Relaxed crystal structures

NbV2Si (P42/mmc), relaxed in r2SCAN:
{"group": "P4_2/mmc", "cell": {"a": 4.842, "c": 4.839}, "sites": [["Nb", "2e", 0, 0, 0.25], ["V", "4k", 0.2619, 0.5, 0.5], ["Si", "2c", 0, 0.5, 0]]}

V5MoSi2 (P-4m2), relaxed in r2SCAN:
{"group": "P-4m2", "cell": {"a": 4.704, "c": 4.728}, "sites": [["Mo", "1a", 0, 0, 0], ["V", "1d", 0, 0, 0.5], ["V", "4k", 0.2526, 0.5, 0.2484], ["Si", "2g", 0, 0.5, 0.7435]]}

V5ReSi2 (P-4m2), relaxed in r2SCAN:
{"group": "P-4m2", "cell": {"a": 4.651, "c": 4.757}, "sites": [["Re", "1a", 0, 0, 0], ["V", "1d", 0, 0, 0.5], ["V", "4k", 0.2509, 0.5, 0.2484], ["Si", "2g", 0, 0.5, 0.742]]}

V5WSi2 (P-4m2), relaxed in r2SCAN:
{"group": "P-4m2", "cell": {"a": 4.68, "c": 4.797}, "sites": [["W", "1a", 0, 0, 0], ["V", "1d", 0, 0, 0.5], ["V", "4k", 0.2475, 0.5, 0.2472], ["Si", "2g", 0, 0.5, 0.7428]]}

HfRuSi (P-62m), relaxed in r2SCAN:
{"group": "P-62m", "cell": {"a": 6.626, "c": 3.671}, "sites": [["Hf", "3g", 0.585, 0, 0.5], ["Ru", "3f", 0.2455, 0, 0], ["Si", "2c", "1/3", "2/3", 0], ["Si", "1b", 0, 0, 0.5]]}

TiV4WSi2 (P-4m2), relaxed in r2SCAN:
{"group": "P-4m2", "cell": {"a": 4.718, "c": 4.878}, "sites": [["W", "1a", 0, 0, 0], ["Ti", "1d", 0, 0, 0.5], ["V", "4k", 0.2461, 0.5, 0.2431], ["Si", "2g", 0, 0.5, 0.7474]]}

TiV4WSi2 (Pm), relaxed in r2SCAN:
{"group": "Pm", "cell": {"a": 4.696, "b": 4.734, "c": 4.865, "beta": 89.88}, "sites": [["Si", "1a", 0, 0, 0], ["Si", "1b", 0.506, 0.5, 0.5104], ["Ti", "1a", 0.2511, 0, 0.503], ["V", "1a", 0.7594, 0, 0.5004], ["V", "2c", 0.5041, 0.258, 0.0077], ["W", "1b", 0.004, 0.5, 0.2523], ["V", "1b", -0.0016, 0.5, 0.7537]]}

TiV9W2Si4 (P-4m2), relaxed in r2SCAN:
{"group": "P-4m2", "cell": {"a": 4.698, "c": 9.682}, "sites": [["Ti", "1a", 0, 0, 0], ["V", "1d", 0, 0, 0.5], ["W", "2e", 0, 0, 0.2536], ["V", "4k", 0.2449, 0.5, 0.8685], ["V", "4k", 0.2481, 0.5, 0.3759], ["Si", "2g", 0, 0.5, 0.1248], ["Si", "2g", 0, 0.5, 0.6202]]}

Mo4ReSi3 (I4/mcm), relaxed in r2SCAN:
{"group": "I4/mcm", "cell": {"a": 9.594, "c": 4.904}, "sites": [["Re", "4b", 0, 0.5, 0.25], ["Mo", "16k", 0.0776, 0.2237, 0], ["Si", "4a", 0, 0, 0.25], ["Si", "8h", 0.1656, 0.6656, 0]]}

TaV5Si2 (P-4m2), relaxed in r2SCAN:
{"group": "P-4m2", "cell": {"a": 4.745, "c": 4.792}, "sites": [["Ta", "1a", 0, 0, 0], ["V", "1d", 0, 0, 0.5], ["V", "4k", 0.2511, 0.5, 0.2498], ["Si", "2g", 0, 0.5, 0.743]]}

Mo4OsSi3 (I4/mcm), relaxed in r2SCAN:
{"group": "I4/mcm", "cell": {"a": 9.556, "c": 4.928}, "sites": [["Os", "4b", 0, 0.5, 0.25], ["Mo", "16k", 0.0802, 0.2221, 0], ["Si", "4a", 0, 0, 0.25], ["Si", "8h", 0.1623, 0.6623, 0]]}

V5WSi2 (Pmn21), relaxed in r2SCAN:
{"group": "Pmn2_1", "cell": {"a": 4.689, "b": 6.686, "c": 6.693}, "sites": [["W", "2a", 0, 0.1255, 0.875], ["V", "2a", 0, 0.6259, 0.3769], ["V", "2a", 0, 0.8694, 0.6201], ["V", "2a", 0, 0.382, 0.1311], ["V", "4b", 0.2502, 0.7495, 0.0028], ["Si", "2a", 0, 0.0037, 0.2511], ["Si", "2a", 0, 0.5028, 0.7518]]}

V5WSi2 (P-4), relaxed in r2SCAN:
{"group": "P-4", "cell": {"a": 9.468, "c": 4.857}, "sites": [["V", "4h", 0.9206, 0.4087, 0.4794], ["V", "4h", 0.5811, 0.0913, 0.0215], ["V", "4h", 0.85, 0.0146, 0.2729], ["V", "4h", 0.6505, 0.4907, 0.2232], ["W", "4h", 0.8042, 0.2885, 0.9921], ["V", "4h", 0.6957, 0.2133, 0.5104], ["Si", "4h", 0.795, 0.0252, 0.7729], ["Si", "4h", 0.7049, 0.4823, 0.7181]]}
